Relaxed structures: Ge0.875Sn0.125/Si0.34375Ge0.5625Sn0.09375 on Si0.1875Ge0.8125(001)

Each layer is strained to the substrate's lattice, and an alloy is one quasirandom cell.

Bulk Ge0.875Sn0.125, strained in its (001) plane (28 Ge and 4 Sn atoms), relaxed in r2SCAN+rVV10:
32
Lattice="7.9323 0 0 0 7.9323 0 0 0 11.7698" pbc="T T T"
Ge 0.02 0.007 0.736
Ge 0.034 3.967 0.753
Ge 3.95 7.872 0.842
Ge 3.937 4.026 0.86
Ge 1.951 3.979 2.228
Ge 5.983 3.994 2.207
Ge 1.953 7.917 2.234
Ge 5.984 7.9 2.208
Ge 1.901 1.998 3.581
Ge 6.036 1.981 3.601
Ge 1.969 5.928 3.678
Ge 5.968 5.946 3.701
Ge 0.034 2.002 5.095
Sn 3.941 1.995 5.11
Ge 0.02 5.931 5.12
Ge 3.95 5.922 5.133
Ge 0.098 7.93 6.485
Ge 0.022 3.971 6.574
Ge 3.848 7.847 6.597
Ge 3.954 4.032 6.684
Sn 5.975 0.05 8.004
Ge 5.988 3.939 8.019
Ge 1.953 3.997 8.097
Ge 1.937 7.894 8.084
Ge 1.904 1.978 9.475
Ge 6.044 2.077 9.547
Ge 1.958 5.948 9.598
Sn 5.948 5.88 9.685
Ge 0.025 2.002 11.038
Sn 3.957 1.996 11.044
Ge 0.098 5.942 11.14
Ge 3.85 5.937 11.156

Bulk Si0.34375Ge0.5625Sn0.09375, strained in its (001) plane (18 Ge, 11 Si and 3 Sn atoms), relaxed in r2SCAN+rVV10:
32
Lattice="7.9323 0 0 0 7.9323 0 0 0 11.3736" pbc="T T T"
Ge 0.039 3.99 0.736
Sn 3.929 3.979 0.678
Ge 3.982 7.903 0.663
Ge 7.917 7.906 0.729
Si 5.936 7.817 2.077
Ge 1.918 3.993 2.248
Ge 6.018 4.083 2.164
Ge 1.993 7.903 2.161
Sn 5.933 1.938 3.585
Ge 1.993 1.988 3.599
Si 1.994 5.945 3.591
Si 5.932 5.997 3.576
Si 3.95 5.964 4.934
Ge 0.007 5.932 4.958
Ge 0.089 2.015 5.086
Si 3.864 1.972 5.059
Si 3.834 7.91 6.305
Ge 3.978 3.99 6.385
Si 7.917 3.994 6.443
Ge 0.126 7.909 6.368
Sn 5.922 -0.001 7.766
Ge 1.971 3.988 7.814
Si 5.958 3.972 7.805
Si 2.01 7.911 7.782
Ge 2.003 1.936 9.2
Ge 2.004 5.995 9.2
Ge 5.939 2.079 9.277
Ge 5.94 5.855 9.275
Si 3.959 1.904 10.604
Si 3.945 6.016 10.573
Ge 0.016 1.988 10.688
Ge 0.035 5.943 10.652

A superlattice of the two layers (70 Ge, 16 Si and 10 Sn atoms), relaxed in r2SCAN:
96
Lattice="7.9323 0 0 0 7.9323 0 0 0 34.7151" pbc="T T T"
Ge 3.969 4.003 0.709
Ge 7.924 4.039 0.72
Ge 0.006 7.869 0.821
Ge 3.958 7.905 0.751
Ge 1.975 4.04 2.122
Ge 5.953 3.995 2.172
Ge 1.992 7.87 2.213
Ge 5.941 7.908 2.209
Ge 1.907 2.022 3.472
Ge 6.026 1.993 3.58
Ge 2.008 5.914 3.669
Ge 5.926 5.942 3.673
Ge 0.053 2.01 5.033
Sn 3.916 2.008 5.061
Ge 0.014 5.928 5.06
Ge 3.955 5.915 5.144
Ge 0.1 7.931 6.433
Ge 0.025 3.974 6.529
Ge 3.845 7.865 6.568
Ge 3.953 4.019 6.665
Sn 5.979 0.057 7.974
Ge 5.991 3.94 7.984
Ge 1.952 3.999 8.061
Ge 1.931 7.895 8.052
Ge 1.904 1.984 9.438
Ge 6.044 2.089 9.517
Ge 1.962 5.943 9.566
Sn 5.941 5.877 9.663
Ge 0.028 2.019 10.994
Sn 3.953 2.002 11.017
Ge 0.106 5.92 11.109
Ge 3.839 5.931 11.151
Ge 0.022 0.016 12.419
Ge 0.05 3.954 12.522
Ge 3.917 4.014 12.638
Ge 3.944 7.882 12.593
Ge 1.912 0.019 13.949
Ge 6.019 7.904 13.904
Ge 5.986 3.997 13.959
Ge 1.944 3.955 14.055
Ge 6.064 1.959 15.319
Ge 1.874 1.947 15.426
Ge 1.931 5.991 15.405
Ge 6.001 5.978 15.414
Sn 4.003 1.86 16.844
Ge 3.953 6.048 16.757
Ge 7.901 1.967 16.937
Ge 0.014 5.96 16.903
Ge 0 3.99 18.351
Sn 3.971 4.075 18.368
Ge 3.977 7.792 18.444
Ge 7.912 7.898 18.385
Si 5.96 7.777 19.781
Ge 1.901 4.005 19.869
Ge 6.04 4.105 19.863
Ge 1.962 7.878 19.865
Sn 5.928 1.93 21.248
Ge 1.989 2 21.253
Si 1.966 5.921 21.28
Si 5.962 5.99 21.301
Si 3.944 5.955 22.608
Si 3.859 1.972 22.723
Ge 0.015 5.92 22.685
Ge 0.087 2.017 22.755
Si 3.832 7.908 23.975
Ge 3.98 3.984 24.063
Si 7.918 3.979 24.14
Ge 0.133 7.919 24.06
Sn 5.917 0 25.453
Ge 1.976 3.98 25.498
Si 5.957 3.966 25.491
Si 2.019 7.915 25.466
Ge 2.01 1.936 26.886
Ge 2.009 5.993 26.879
Ge 5.938 2.083 26.97
Ge 5.939 5.847 26.964
Si 3.956 1.914 28.292
Ge 0.043 5.94 28.339
Si 3.942 6.002 28.263
Ge 0.026 1.989 28.375
Ge 3.983 7.906 29.7
Ge 0.064 3.989 29.808
Sn 3.912 3.973 29.766
Ge 7.921 7.907 29.787
Si 5.927 7.827 31.114
Ge 6.03 4.081 31.212
Ge 2.009 7.907 31.205
Ge 1.915 3.986 31.376
Sn 5.94 1.937 32.639
Si 5.924 6.006 32.596
Ge 1.994 1.942 32.708
Si 2.005 5.987 32.67
Si 3.982 5.97 33.995
Ge 7.911 6.006 33.975
Si 3.893 1.974 34.14
Ge 0.07 1.945 34.182
